Relaxed structures from a DFT study of the coincidence interface of Ru(0001) with N-terminated TiN(111)

They can include metastable forms and reference structures, such as a clean host or a free molecule. Learned potentials proposed many of the starting structures, and made any amorphous part.

A slab (N52Ru63Ti39), relaxed in r2SCAN with the first 26 atoms held:
154
Lattice="10.8172 0 0 -5.4086 9.368 0 0 0 28.1765" pbc="T T F"
Ti 9.146 0.484 20.955
Ti 1.241 1.204 20.955
Ti 4.153 1.925 20.955
Ti 7.066 2.646 20.955
Ti -0.839 3.366 20.955
Ti 2.073 4.087 20.955
Ti 4.985 4.807 20.955
Ti -2.92 5.528 20.955
Ti -0.007 6.249 20.955
Ti 2.905 6.969 20.955
Ti 5.817 7.69 20.955
Ti -2.087 8.41 20.955
Ti 0.825 9.131 20.955
N 10.81 0.003 22.176
N 2.905 0.724 22.176
N 5.817 1.444 22.176
N 8.73 2.165 22.176
N 0.825 2.886 22.176
N 3.737 3.606 22.176
N 6.65 4.327 22.176
N -1.255 5.048 22.176
N 1.657 5.768 22.176
N 4.569 6.489 22.176
N -3.336 7.209 22.176
N -0.423 7.93 22.176
N 2.489 8.651 22.176
Ru -0.318 1.267 6.805
Ru 2.393 1.265 6.822
Ru 5.089 1.267 6.821
Ru 7.79 1.264 6.805
Ru -1.672 3.619 6.833
Ru 1.035 3.605 6.821
Ru 3.737 3.606 6.808
Ru 6.437 3.613 6.822
Ru -0.326 5.949 6.836
Ru 2.382 5.942 6.822
Ru 5.087 5.947 6.821
Ru -3.02 5.953 6.836
Ru -4.365 8.285 6.833
Ru -1.669 8.285 6.836
Ru 1.023 8.284 6.833
Ru 3.739 8.288 6.805
Ru 1.031 2.047 8.861
Ru 6.441 2.042 8.861
Ru 9.144 2.044 8.86
Ru 3.725 2.053 8.866
Ru -0.312 4.399 8.893
Ru 2.398 4.393 8.866
Ru 5.088 4.373 8.866
Ru 7.795 4.382 8.894
Ru -1.671 6.729 8.919
Ru 1.036 6.733 8.894
Ru 3.74 6.73 8.861
Ru 6.448 6.717 8.893
Ru -3.028 9.072 8.894
Ru -0.333 9.071 8.893
Ru 2.387 9.071 8.86
Ru 5.089 9.073 8.86
Ru -0.323 1.268 10.968
Ru 2.387 1.277 11.03
Ru 5.061 1.292 10.997
Ru 7.793 1.259 10.968
Ru -1.663 3.611 10.996
Ru 1.071 3.617 10.997
Ru 3.737 3.606 11.039
Ru 6.429 3.602 11.03
Ru 2.395 5.94 11.03
Ru 5.079 5.91 10.997
Ru -2.989 5.955 11.039
Ru -0.342 5.975 11.039
Ru -4.376 8.28 10.996
Ru -1.683 8.257 11.039
Ru 1.024 8.296 10.996
Ru 3.742 8.292 10.968
Ru 9.089 2.028 13.028
Ru 2.428 9.03 13.028
Ru 5.103 9.129 13.028
Ru 6.399 1.93 13.054
Ru 0.955 2.139 13.054
Ru 7.782 4.343 13.132
Ru -0.357 4.436 13.079
Ru 1.076 6.741 13.132
Ru 3.858 6.75 13.054
Ru 6.503 6.738 13.079
Ru -0.343 9.013 13.079
Ru -3.056 9.102 13.132
Ru 3.665 1.988 13.204
Ru 5.175 4.353 13.204
Ru 2.371 4.478 13.204
N 3.737 3.606 14.629
N 2.94 0.72 14.838
N 6.635 4.359 14.838
N -1.291 5.026 14.795
N 1.637 5.74 14.838
N -3.337 7.251 14.795
N -0.386 7.91 14.795
N 5.854 1.44 14.941
N 0.803 2.856 14.941
N 4.555 6.523 14.941
N 8.751 2.184 14.994
N 2.462 8.659 14.994
N 5.407 9.344 14.994
Ti -1.671 6.729 15.795
Ti 4.622 0.224 15.892
Ti 7.502 0.981 15.869
Ti -0.419 1.659 15.869
Ti 2.49 2.38 15.858
Ti 5.423 3.139 15.858
Ti 8.303 3.872 15.909
Ti 0.366 4.531 15.892
Ti 3.299 5.3 15.858
Ti 6.224 6.063 15.892
Ti 1.224 7.428 15.909
Ti 4.128 8.179 15.869
Ti -3.724 8.887 15.909
N 9.146 0.484 17.244
N 1.255 1.213 17.201
N 4.147 1.93 17.164
N 7.051 2.653 17.201
N -0.848 3.371 17.207
N 2.081 4.09 17.164
N 4.984 4.799 17.164
N -2.919 5.537 17.169
N -0.015 6.245 17.169
N 2.906 6.952 17.201
N 5.826 7.695 17.207
N -2.08 8.405 17.169
N 0.826 9.121 17.207
Ti 2.917 0.725 18.406
Ti 5.807 1.448 18.404
Ti 8.73 2.181 18.42
Ti 0.834 2.893 18.404
Ti 3.737 3.606 18.381
Ti 6.643 4.336 18.406
Ti -1.256 5.07 18.395
Ti 1.652 5.758 18.406
Ti 4.571 6.478 18.404
Ti -3.316 7.199 18.395
Ti -0.442 7.919 18.395
Ti 2.476 8.643 18.42
Ti -5.402 9.364 18.42
N 4.57 0.244 19.574
N 7.48 0.962 19.576
N -0.424 1.687 19.576
N 2.492 2.406 19.567
N 5.399 3.129 19.567
N 8.307 3.848 19.575
N 0.409 4.566 19.574
N 3.32 5.285 19.567
N 6.233 6.009 19.574
N -1.671 6.729 19.581
N 1.243 7.443 19.575
N 4.156 8.17 19.576
N -3.747 8.895 19.575

A slab (N52Ru65Ti39), relaxed in r2SCAN with the first 26 atoms held:
156
Lattice="10.8172 0 0 -5.4086 9.368 0 0 0 28.1765" pbc="T T F"
Ti 4.572 0.242 20.955
Ti 7.484 0.963 20.955
Ti -0.421 1.684 20.955
Ti 2.492 2.404 20.955
Ti 5.404 3.125 20.955
Ti 8.316 3.845 20.955
Ti 0.411 4.566 20.955
Ti 3.324 5.287 20.955
Ti 6.236 6.007 20.955
Ti -1.669 6.728 20.955
Ti 1.244 7.449 20.955
Ti 4.156 8.169 20.955
Ti -3.749 8.89 20.955
N 10.813 0.002 22.176
N 2.908 0.723 22.176
N 5.82 1.443 22.176
N 8.732 2.164 22.176
N 0.828 2.885 22.176
N 3.74 3.605 22.176
N 6.652 4.326 22.176
N -1.253 5.046 22.176
N 1.66 5.767 22.176
N 4.572 6.488 22.176
N -3.333 7.208 22.176
N -0.421 7.929 22.176
N 2.492 8.65 22.176
Ru -0.485 1.535 6.61
Ru 2.214 1.534 6.613
Ru 4.934 1.533 6.609
Ru 7.635 1.53 6.602
Ru -1.852 3.885 6.629
Ru 0.841 3.88 6.605
Ru 3.575 3.886 6.602
Ru 6.278 3.885 6.603
Ru -3.195 6.222 6.649
Ru -0.503 6.219 6.629
Ru 2.216 6.232 6.608
Ru 4.924 6.234 6.614
Ru -4.537 8.566 6.625
Ru -1.855 8.551 6.618
Ru 0.88 8.558 6.606
Ru 3.579 8.566 6.62
Ru 3.576 2.325 8.646
Ru 2.185 4.688 8.608
Ru -0.483 9.294 8.616
Ru 0.857 2.33 8.665
Ru 6.296 2.325 8.651
Ru 8.972 2.316 8.676
Ru -0.498 4.675 8.684
Ru 4.94 4.677 8.655
Ru 7.601 4.651 8.692
Ru -1.84 7.001 8.715
Ru 0.872 7.005 8.692
Ru 3.585 7.004 8.67
Ru 6.281 7.002 8.702
Ru 2.225 9.337 8.665
Ru 4.933 9.338 8.667
Ru -3.185 9.354 8.686
Ru 5.026 1.415 10.662
Ru 3.526 4.007 10.666
Ru -0.501 1.537 10.774
Ru 7.638 1.522 10.806
Ru 2.208 1.576 10.798
Ru -1.867 3.885 10.821
Ru 0.849 3.918 10.791
Ru 2.23 6.23 10.809
Ru 0.886 8.548 10.831
Ru -4.526 8.584 10.829
Ru -1.824 8.58 10.842
Ru 3.581 8.561 10.822
Ru 6.228 3.866 10.851
Ru -3.202 6.222 10.863
Ru -0.479 6.248 10.875
Ru 4.935 6.216 10.851
Ru 4.051 2.559 12.507
Ru 0.628 2.453 12.814
Ru 10.403 0.016 12.9
Ru 2.295 0.055 12.876
Ru 8.94 2.291 12.884
Ru 7.575 4.649 12.918
Ru -0.618 4.691 12.927
Ru 2.17 4.742 12.902
Ru 3.637 7.007 12.919
Ru -1.872 7.071 12.936
Ru -0.425 9.326 12.868
Ru 2.28 9.259 12.922
Ru 6.346 7.097 12.976
Ru 6.364 2.192 13.11
Ru 0.844 6.945 13.117
Ru 4.951 4.732 13.365
Ru 2.585 2.376 14.224
N 1.664 5.75 14.738
N -0.399 7.92 14.693
N 6.607 4.361 14.776
N 4.551 6.449 14.761
N -3.376 7.165 14.78
N 2.873 0.595 14.886
N 5.79 1.487 14.9
N 8.733 2.189 14.912
N 0.78 2.825 14.945
N 3.848 3.715 14.891
N -1.218 5.007 14.872
N 2.472 8.686 14.877
N 5.368 9.353 14.911
Ti 9.111 0.497 15.821
Ti -2.913 5.486 15.798
Ti 0.002 6.251 15.796
Ti 2.923 7.003 15.833
Ti 5.789 7.641 15.846
Ti -2.138 8.357 15.794
Ti 0.804 9.15 15.792
Ti 7.082 2.665 15.865
Ti -0.812 3.354 15.867
Ti 2.063 4.174 15.918
Ti 1.149 1.096 15.951
Ti 4.22 1.911 16.036
Ti 4.974 4.818 16.016
N -1.67 6.723 17.132
N 1.232 7.444 17.141
N 4.583 0.219 17.181
N 7.48 0.961 17.181
N -0.436 1.663 17.223
N 5.416 3.13 17.226
N 8.315 3.85 17.174
N 0.41 4.59 17.184
N 3.31 5.307 17.207
N 6.237 6.013 17.183
N 4.146 8.155 17.169
N -3.757 8.851 17.193
N 2.494 2.408 17.253
Ti 2.905 0.712 18.421
Ti 5.839 1.448 18.418
Ti 8.736 2.161 18.4
Ti 0.848 2.876 18.422
Ti 3.73 3.6 18.436
Ti 6.647 4.331 18.406
Ti -1.255 5.045 18.384
Ti 1.652 5.778 18.392
Ti 4.552 6.49 18.416
Ti -3.339 7.191 18.381
Ti -0.42 7.933 18.363
Ti 2.478 8.645 18.372
Ti 5.379 9.341 18.404
N 9.144 0.477 19.567
N 1.24 1.196 19.578
N 4.154 1.914 19.587
N 7.072 2.638 19.575
N -0.84 3.366 19.569
N 2.067 4.089 19.585
N 4.989 4.81 19.586
N -2.909 5.526 19.565
N -0.01 6.251 19.553
N 2.901 6.974 19.566
N 5.819 7.682 19.57
N -2.083 8.402 19.56
N 0.825 9.123 19.559

A slab (N52Ru62Ti39), relaxed in r2SCAN with the first 26 atoms held:
153
Lattice="10.8172 0 0 -5.4086 9.368 0 0 0 28.1765" pbc="T T F"
Ti 4.572 0.243 20.955
Ti 7.485 0.963 20.955
Ti -0.42 1.684 20.955
Ti 2.492 2.404 20.955
Ti 5.404 3.125 20.955
Ti 8.317 3.846 20.955
Ti 0.412 4.566 20.955
Ti 3.324 5.287 20.955
Ti 6.236 6.008 20.955
Ti -1.668 6.728 20.955
Ti 1.244 7.449 20.955
Ti 4.156 8.169 20.955
Ti -3.749 8.89 20.955
N 10.813 0.002 22.176
N 2.908 0.723 22.176
N 5.82 1.444 22.176
N 8.733 2.164 22.176
N 0.828 2.885 22.176
N 3.74 3.606 22.176
N 6.652 4.326 22.176
N -1.252 5.047 22.176
N 1.66 5.767 22.176
N 4.572 6.488 22.176
N -3.333 7.209 22.176
N -0.42 7.929 22.176
N 2.492 8.65 22.176
Ru 0.058 1.979 6.822
Ru 2.757 1.981 6.816
Ru 5.472 1.982 6.823
Ru 8.163 1.98 6.825
Ru -1.302 4.325 6.842
Ru 1.411 4.333 6.85
Ru 4.115 4.321 6.838
Ru 6.818 4.321 6.813
Ru -2.652 6.664 6.829
Ru 0.064 6.662 6.848
Ru 5.465 6.662 6.827
Ru -4.001 9.004 6.804
Ru -1.292 8.996 6.835
Ru 1.41 9.003 6.849
Ru 4.11 9 6.838
Ru 2.751 6.666 6.85
Ru 0.057 0.413 8.869
Ru 2.759 0.42 8.866
Ru 5.464 0.423 8.893
Ru 8.151 0.417 8.894
Ru -1.304 2.757 8.881
Ru 1.407 2.766 8.879
Ru 4.115 2.767 8.871
Ru 6.811 2.765 8.877
Ru -2.65 5.087 8.876
Ru 0.057 5.101 8.916
Ru 2.764 5.115 8.91
Ru 5.483 5.101 8.884
Ru -3.993 7.446 8.868
Ru -1.284 7.43 8.894
Ru 1.403 7.445 8.932
Ru 4.109 7.447 8.897
Ru 0.063 1.971 10.976
Ru 2.755 1.978 10.972
Ru 5.491 1.999 11.011
Ru 8.145 2.014 10.996
Ru -1.312 4.316 11.044
Ru 1.416 4.348 11.034
Ru 4.148 4.326 11.014
Ru 6.809 4.286 11.031
Ru -2.651 6.633 11
Ru 2.729 6.679 11.05
Ru 5.472 6.663 11.007
Ru -3.991 9.01 10.964
Ru -1.297 8.992 10.994
Ru 4.1 9.009 11.004
Ru 0.088 6.663 11.061
Ru 1.406 8.992 11.056
Ru 0.081 0.363 13.034
Ru 2.766 0.468 13.033
Ru 1.339 2.751 13.04
Ru -3.918 7.465 13.042
Ru 8.201 0.323 13.136
Ru 5.475 0.507 13.107
Ru -1.319 2.689 13.062
Ru 4.033 2.805 13.057
Ru 2.737 5.108 13.144
Ru 4.167 7.41 13.082
Ru -1.25 7.517 13.081
Ru -2.632 5.11 13.192
Ru 0.028 5.101 13.214
Ru 5.459 5.137 13.157
N 6.687 4.401 14.715
N 1.6 5.727 14.743
N 8.725 2.153 14.837
N -1.294 5.039 14.82
N 4.612 6.464 14.841
N -0.421 7.974 14.849
N 5.82 1.453 14.853
N 3.752 3.595 14.89
N 2.518 8.668 14.854
N -0.008 0.039 15.002
N 2.906 0.708 15.005
N 0.84 2.872 14.979
N -3.362 7.227 14.962
Ti 7.053 2.676 15.758
Ti 0.012 6.267 15.812
Ti 2.882 6.968 15.755
Ti 0.828 9.113 15.848
Ti 9.131 0.509 15.901
Ti 1.256 1.207 15.9
Ti 4.177 1.917 15.879
Ti -0.83 3.364 15.895
Ti 2.107 4.072 15.865
Ti 5.008 4.822 15.91
Ti -2.918 5.547 15.932
Ti 5.804 7.712 15.884
Ti -2.095 8.394 15.893
N 1.247 7.445 17.15
N 4.584 0.245 17.206
N 7.484 0.974 17.175
N -0.427 1.691 17.223
N 2.496 2.413 17.225
N 5.417 3.133 17.168
N 8.308 3.852 17.171
N 0.4 4.584 17.177
N 3.32 5.285 17.157
N 6.232 6.013 17.2
N -1.66 6.733 17.19
N 4.138 8.159 17.191
N -3.751 8.893 17.24
Ti 10.802 0.014 18.42
Ti 2.916 0.729 18.423
Ti 5.839 1.451 18.385
Ti 8.718 2.188 18.396
Ti 0.818 2.898 18.416
Ti 3.742 3.606 18.412
Ti 6.654 4.318 18.394
Ti -1.254 5.064 18.404
Ti 1.661 5.768 18.367
Ti 4.562 6.486 18.394
Ti -3.35 7.206 18.422
Ti -0.424 7.93 18.399
Ti 2.492 8.644 18.394
N 9.141 0.48 19.569
N 1.241 1.208 19.58
N 4.158 1.929 19.575
N 7.067 2.646 19.574
N -0.837 3.372 19.574
N 2.078 4.094 19.569
N 4.985 4.809 19.57
N -2.915 5.529 19.576
N 0 6.251 19.564
N 2.902 6.972 19.561
N 5.816 7.69 19.578
N -2.079 8.413 19.575
N 0.831 9.129 19.563

A slab (N52Ru62Ti39), relaxed in r2SCAN with the first 26 atoms held:
153
Lattice="10.8172 0 0 -5.4086 9.368 0 0 0 28.1765" pbc="T T F"
Ti 4.572 0.243 20.955
Ti 7.485 0.963 20.955
Ti -0.42 1.684 20.955
Ti 2.492 2.404 20.955
Ti 5.404 3.125 20.955
Ti 8.317 3.846 20.955
Ti 0.412 4.566 20.955
Ti 3.324 5.287 20.955
Ti 6.236 6.008 20.955
Ti -1.668 6.728 20.955
Ti 1.244 7.449 20.955
Ti 4.156 8.169 20.955
Ti -3.749 8.89 20.955
N 10.813 0.002 22.176
N 2.908 0.723 22.176
N 5.82 1.444 22.176
N 8.733 2.164 22.176
N 0.828 2.885 22.176
N 3.74 3.606 22.176
N 6.652 4.326 22.176
N -1.252 5.047 22.176
N 1.66 5.767 22.176
N 4.572 6.488 22.176
N -3.333 7.209 22.176
N -0.42 7.929 22.176
N 2.492 8.65 22.176
Ru -0.033 1.799 6.84
Ru 2.68 1.803 6.849
Ru -4.085 8.821 6.832
Ru 5.377 1.791 6.854
Ru 8.087 1.802 6.854
Ru -1.379 4.146 6.858
Ru 1.33 4.145 6.886
Ru 4.027 4.139 6.856
Ru 6.728 4.141 6.853
Ru -2.733 6.474 6.857
Ru -0.023 6.482 6.88
Ru 2.67 6.484 6.873
Ru 5.375 6.484 6.851
Ru -1.372 8.821 6.878
Ru 1.329 8.814 6.872
Ru 4.015 8.819 6.853
Ru -0.03 0.234 8.886
Ru 2.678 0.242 8.899
Ru 5.377 0.24 8.931
Ru 8.068 0.237 8.914
Ru -1.378 2.578 8.892
Ru 1.33 2.586 8.907
Ru 4.026 2.582 8.902
Ru 6.715 2.581 8.903
Ru -2.728 4.907 8.908
Ru -0.017 4.92 8.95
Ru 2.692 4.92 8.943
Ru 5.386 4.918 8.894
Ru -4.079 7.263 8.882
Ru -1.371 7.255 8.929
Ru 4.024 7.259 8.921
Ru 1.322 7.258 8.956
Ru -0.033 1.788 10.991
Ru 2.698 1.808 11.01
Ru 8.066 1.835 11.018
Ru 6.723 4.139 11.048
Ru -2.741 6.455 11.019
Ru 5.388 6.476 11.027
Ru -4.094 8.823 10.978
Ru -1.37 8.828 11.049
Ru 4.014 8.833 11.001
Ru 5.358 1.839 11.064
Ru -1.373 4.147 11.056
Ru 4.059 4.097 11.073
Ru 1.367 4.166 11.083
Ru 0.009 6.483 11.082
Ru 2.653 6.491 11.074
Ru 1.315 8.79 11.077
Ru -0.022 0.198 13.041
Ru 8.106 0.189 13.088
Ru 2.678 0.309 13.051
Ru -1.407 2.51 13.072
Ru 1.232 2.567 13.066
Ru -4.009 7.306 13.053
Ru -1.364 7.302 13.114
Ru 4.064 7.251 13.097
Ru 5.411 0.226 13.187
Ru 6.729 2.552 13.2
Ru -2.666 4.954 13.204
Ru 0.001 4.979 13.217
Ru 5.374 4.982 13.212
Ru 2.721 4.763 13.281
N 6.706 4.25 14.581
N 1.6 5.711 14.729
N 5.825 1.495 14.767
N 3.728 3.65 14.797
N -1.301 5.023 14.838
N -0.407 8.01 14.762
N 4.611 6.435 14.855
N 2.532 8.64 14.856
N -0.009 0.013 15.019
N 2.91 0.732 14.961
N 8.746 2.175 14.953
N 0.838 2.856 14.995
N -3.36 7.204 14.957
Ti 4.143 2.009 15.78
Ti 0.036 6.269 15.775
Ti 2.881 6.987 15.814
Ti 0.827 9.123 15.846
Ti 9.138 0.498 15.907
Ti 1.26 1.191 15.9
Ti -0.822 3.354 15.899
Ti 2.091 4.092 15.869
Ti -2.895 5.531 15.94
Ti 5.803 7.686 15.895
Ti -2.098 8.4 15.866
Ti 7.081 2.624 15.953
Ti 4.963 4.83 15.954
N 1.238 7.442 17.136
N 4.59 0.248 17.174
N 7.48 0.96 17.183
N -0.421 1.683 17.241
N 2.502 2.414 17.207
N 5.395 3.126 17.163
N 8.309 3.849 17.198
N 0.406 4.583 17.182
N 3.316 5.283 17.168
N 6.239 5.994 17.195
N -1.662 6.732 17.16
N 4.144 8.147 17.199
N -3.743 8.89 17.225
Ti 10.809 0.002 18.422
Ti 2.934 0.717 18.406
Ti 5.819 1.443 18.383
Ti 8.725 2.179 18.421
Ti 0.833 2.892 18.417
Ti 3.756 3.589 18.398
Ti 6.649 4.326 18.412
Ti -1.261 5.05 18.394
Ti 1.67 5.767 18.38
Ti 4.568 6.479 18.404
Ti -3.351 7.2 18.407
Ti -0.423 7.914 18.381
Ti 2.483 8.655 18.389
N 9.144 0.476 19.576
N 1.247 1.205 19.573
N 4.154 1.92 19.575
N 7.065 2.641 19.578
N -0.831 3.369 19.58
N 2.073 4.091 19.568
N 4.985 4.806 19.577
N -2.912 5.526 19.577
N 0 6.251 19.558
N 2.901 6.968 19.566
N 5.819 7.689 19.582
N -2.076 8.41 19.564
N 0.823 9.121 19.56

A slab (N52Ru63Ti39), relaxed in r2SCAN with the first 26 atoms held:
154
Lattice="10.8172 0 0 -5.4086 9.368 0 0 0 28.1765" pbc="T T F"
Ti 9.147 0.489 20.955
Ti 1.242 1.209 20.955
Ti 4.155 1.93 20.955
Ti 7.067 2.651 20.955
Ti -0.838 3.371 20.955
Ti 2.074 4.092 20.955
Ti 4.987 4.813 20.955
Ti -2.918 5.533 20.955
Ti -0.006 6.254 20.955
Ti 2.906 6.974 20.955
Ti 5.819 7.695 20.955
Ti -2.086 8.416 20.955
Ti 0.826 9.136 20.955
N -0.006 0.008 22.176
N 2.906 0.729 22.176
N 5.819 1.45 22.176
N 8.731 2.17 22.176
N 0.826 2.891 22.176
N 3.738 3.612 22.176
N 6.651 4.332 22.176
N -1.254 5.053 22.176
N 1.658 5.773 22.176
N 4.571 6.494 22.176
N -3.334 7.215 22.176
N -0.422 7.935 22.176
N 2.49 8.656 22.176
Ru 0.307 1.874 6.816
Ru 3.005 1.869 6.812
Ru 5.719 1.866 6.815
Ru 8.42 1.876 6.815
Ru -1.047 4.214 6.832
Ru 1.653 4.215 6.834
Ru 4.361 4.21 6.832
Ru 7.061 4.21 6.815
Ru 3.01 6.548 6.834
Ru -2.396 6.559 6.812
Ru 0.311 6.557 6.834
Ru 5.711 6.552 6.816
Ru -3.75 8.896 6.79
Ru -1.043 8.894 6.816
Ru 1.661 8.896 6.832
Ru 4.366 8.892 6.812
Ru 0.307 0.301 8.855
Ru 3.004 0.312 8.855
Ru 5.717 0.317 8.879
Ru 8.412 0.315 8.871
Ru -1.054 2.649 8.879
Ru 1.66 2.656 8.874
Ru 4.371 2.654 8.871
Ru 7.067 2.651 8.869
Ru -2.4 4.984 8.871
Ru 0.305 4.988 8.905
Ru 3.015 4.994 8.905
Ru 5.72 4.986 8.879
Ru -3.744 7.339 8.855
Ru -1.042 7.331 8.874
Ru 1.655 7.338 8.905
Ru 4.358 7.333 8.874
Ru 0.304 1.866 10.982
Ru 3.017 1.871 10.979
Ru 5.749 1.877 11.014
Ru 8.396 1.896 11.014
Ru -1.065 4.214 11.035
Ru 1.656 4.226 11.029
Ru 4.371 4.195 11.035
Ru 7.056 4.179 11.014
Ru -2.401 6.548 10.979
Ru 0.32 6.549 11.029
Ru 2.999 6.545 11.029
Ru 5.72 6.554 10.982
Ru -3.75 8.896 10.964
Ru -1.049 8.9 10.982
Ru 1.669 8.912 11.035
Ru 4.359 8.901 10.979
Ru 0.278 0.256 13.03
Ru 2.979 0.36 13.03
Ru 1.579 2.647 13.047
Ru -3.69 7.337 13.03
Ru 4.405 7.267 13.047
Ru -1.009 7.405 13.047
Ru 8.423 0.25 13.14
Ru 5.682 0.331 13.107
Ru -1.049 2.611 13.107
Ru 4.309 2.676 13.14
Ru -2.349 5.026 13.14
Ru 5.751 5.01 13.107
Ru 0.278 5.009 13.173
Ru 3.01 4.96 13.173
Ru 1.687 7.351 13.173
N 1.658 5.773 14.741
N 5.743 1.484 14.753
N 8.739 2.088 14.753
N 3.698 3.67 14.831
N 6.719 4.38 14.753
N -1.183 5.058 14.831
N 2.46 8.592 14.831
N 0.841 2.911 14.917
N 4.546 6.497 14.917
N -0.412 7.913 14.917
N 0.009 0.025 14.994
N 2.913 0.707 14.994
N -3.357 7.219 14.994
Ti 7.484 0.994 15.8
Ti 5.423 3.118 15.8
Ti 8.293 3.841 15.8
Ti 4.593 0.217 15.869
Ti -0.406 1.725 15.869
Ti 2.496 2.409 15.866
Ti 6.196 6.01 15.869
Ti -1.675 6.73 15.866
Ti 4.153 8.181 15.866
Ti -3.75 8.896 15.87
Ti 0.411 4.592 15.955
Ti 3.305 5.284 15.955
Ti 1.259 7.444 15.955
N 7.067 2.651 17.123
N 9.123 0.488 17.179
N 1.244 1.213 17.224
N 4.166 1.951 17.179
N -0.842 3.359 17.171
N 2.075 4.091 17.203
N 4.999 4.815 17.171
N -2.906 5.512 17.179
N -0.007 6.254 17.203
N 2.907 6.975 17.203
N 5.814 7.695 17.224
N -2.084 8.412 17.224
N 0.818 9.145 17.171
Ti 10.799 0.013 18.412
Ti 2.917 0.737 18.412
Ti 5.824 1.447 18.377
Ti 8.731 2.176 18.377
Ti 0.843 2.9 18.41
Ti 3.75 3.621 18.394
Ti 6.646 4.329 18.377
Ti -1.251 5.038 18.394
Ti 1.658 5.773 18.429
Ti 4.554 6.504 18.41
Ti -3.333 7.202 18.412
Ti -0.423 7.916 18.41
Ti 2.476 8.661 18.394
N 4.574 0.255 19.567
N 7.482 0.976 19.559
N -0.43 1.689 19.567
N 2.494 2.406 19.577
N 5.409 3.129 19.559
N 8.309 3.847 19.559
N 0.407 4.57 19.583
N 3.326 5.291 19.583
N 6.239 6.007 19.567
N -1.676 6.734 19.577
N 1.242 7.458 19.583
N 4.157 8.181 19.577
N -3.75 8.896 19.57

A slab (N52Ru63Ti39), relaxed in r2SCAN with the first 26 atoms held:
154
Lattice="10.8172 0 0 -5.4086 9.368 0 0 0 28.1765" pbc="T T F"
Ti 4.568 0.25 20.955
Ti 7.481 0.97 20.955
Ti -0.424 1.691 20.955
Ti 2.488 2.411 20.955
Ti 5.401 3.132 20.955
Ti 8.313 3.853 20.955
Ti 0.408 4.573 20.955
Ti 3.32 5.294 20.955
Ti 6.233 6.014 20.955
Ti -1.672 6.735 20.955
Ti 1.24 7.456 20.955
Ti 4.152 8.176 20.955
Ti -3.752 8.897 20.955
N 10.809 0.009 22.176
N 2.904 0.73 22.176
N 5.817 1.451 22.176
N 8.729 2.171 22.176
N 0.824 2.892 22.176
N 3.736 3.612 22.176
N 6.649 4.333 22.176
N -1.256 5.054 22.176
N 1.656 5.774 22.176
N 4.568 6.495 22.176
N -3.336 7.215 22.176
N -0.424 7.936 22.176
N 2.488 8.657 22.176
Ru -0.838 1.81 6.806
Ru 1.872 1.802 6.833
Ru 4.569 1.802 6.841
Ru 7.261 1.808 6.833
Ru -2.194 4.152 6.806
Ru 0.512 4.155 6.806
Ru 3.221 4.15 6.817
Ru 5.918 4.155 6.819
Ru -3.545 6.5 6.817
Ru -0.836 6.506 6.833
Ru 1.867 6.496 6.819
Ru 4.568 6.495 6.802
Ru -4.897 8.834 6.819
Ru -2.185 8.842 6.841
Ru 0.504 8.841 6.841
Ru 3.212 8.834 6.817
Ru 1.871 0.235 8.892
Ru 4.568 0.25 8.923
Ru 7.273 0.254 8.898
Ru 9.98 0.251 8.856
Ru 0.514 2.592 8.864
Ru 3.212 2.589 8.898
Ru 5.904 2.593 8.892
Ru 8.624 2.59 8.864
Ru -0.841 4.935 8.864
Ru 1.862 4.935 8.856
Ru 4.556 4.94 8.86
Ru 7.273 4.93 8.856
Ru -2.188 7.273 8.898
Ru 0.522 7.289 8.892
Ru 3.229 7.283 8.86
Ru 5.921 7.261 8.86
Ru -0.837 1.815 10.966
Ru 1.87 1.79 11.008
Ru 4.557 1.784 11.05
Ru 7.252 1.816 11.008
Ru -2.19 4.149 10.966
Ru 0.507 4.153 10.966
Ru 3.218 4.155 11.017
Ru 5.894 4.185 10.994
Ru -3.547 6.495 11.017
Ru -0.825 6.51 11.008
Ru 1.905 6.502 10.994
Ru 4.568 6.495 11.013
Ru -4.911 8.798 10.994
Ru -2.163 8.84 11.05
Ru 3.217 8.834 11.017
Ru 0.494 8.86 11.05
Ru 10.052 0.276 13.046
Ru 8.659 2.549 13.031
Ru 0.532 2.642 13.031
Ru -0.894 4.926 13.031
Ru 7.259 4.855 13.046
Ru 1.804 4.985 13.046
Ru 1.876 0.273 13.103
Ru 5.935 2.57 13.103
Ru 0.486 7.274 13.103
Ru 7.308 0.248 13.153
Ru 3.2 2.623 13.153
Ru 4.538 4.883 13.186
Ru -2.211 7.246 13.153
Ru 3.188 7.327 13.186
Ru 5.979 7.274 13.186
N 4.568 6.495 14.584
N 2.894 0.806 14.77
N 5.888 1.421 14.77
N 3.771 3.675 14.828
N -3.407 7.214 14.828
N -0.485 7.889 14.77
N 2.525 8.596 14.828
N 10.783 0.014 14.92
N 6.666 4.353 14.92
N 1.665 5.749 14.92
N 8.723 2.195 14.996
N 0.807 2.875 14.996
N -1.233 5.047 14.996
Ti 4.162 1.904 15.789
Ti -2.07 8.439 15.789
Ti 0.796 9.142 15.789
Ti 9.13 0.494 15.876
Ti 1.218 1.185 15.885
Ti 7.054 2.684 15.885
Ti -0.84 3.372 15.896
Ti 2.076 4.078 15.876
Ti 4.99 4.803 15.948
Ti -2.909 5.545 15.876
Ti 0.025 6.248 15.885
Ti 2.893 6.976 15.948
Ti 5.823 7.706 15.948
N 4.568 0.25 17.125
N 7.468 0.949 17.183
N -0.426 1.687 17.229
N 2.513 2.41 17.183
N 5.406 3.129 17.167
N 8.311 3.856 17.229
N 0.413 4.573 17.229
N 3.327 5.296 17.192
N 6.228 6.019 17.192
N -1.684 6.757 17.183
N 1.235 7.452 17.167
N 4.151 8.17 17.192
N -3.753 8.903 17.167
Ti 10.79 -0.001 18.412
Ti 2.901 0.723 18.379
Ti 5.812 1.457 18.379
Ti 8.721 2.164 18.419
Ti 0.834 2.889 18.419
Ti 3.749 3.612 18.39
Ti 6.65 4.355 18.412
Ti -1.259 5.064 18.419
Ti 1.674 5.762 18.412
Ti 4.568 6.495 18.417
Ti -3.343 7.226 18.39
Ti -0.416 7.937 18.379
Ti 2.482 8.646 18.39
N 9.141 0.493 19.58
N 1.248 1.209 19.568
N 4.153 1.922 19.558
N 7.06 2.645 19.568
N -0.84 3.372 19.575
N 2.072 4.088 19.58
N 4.985 4.811 19.58
N -2.916 5.536 19.58
N -0.011 6.262 19.568
N 2.902 6.976 19.58
N 5.819 7.698 19.58
N -2.081 8.421 19.558
N 0.816 9.141 19.558
